Relaxed crystal structures

KAgTiF7 (P21), relaxed in r2SCAN+U:
{"group": "P2_1", "cell": {"a": 10.042, "b": 5.179, "c": 5.773, "beta": 92.53}, "sites": [["K", "2a", 0.2141, 0.602, 0.6388], ["Ag", "2a", 0.4999, 0.6689, 0.2438], ["Ti", "2a", 0.1278, 0.055, 0.1281], ["F", "2a", 0.0386, 0.7391, 0.977], ["F", "2a", 0.1862, 0.3569, 0.2409], ["F", "2a", 0.2727, 0.8695, 0.2356], ["F", "2a", 0.0381, 0.9535, 0.3817], ["F", "2a", 0.2016, 0.0954, 0.84], ["F", "2a", 0.445, 0.3679, 0.4563], ["F", "2a", 0.4339, 0.4862, 0.9398]]}
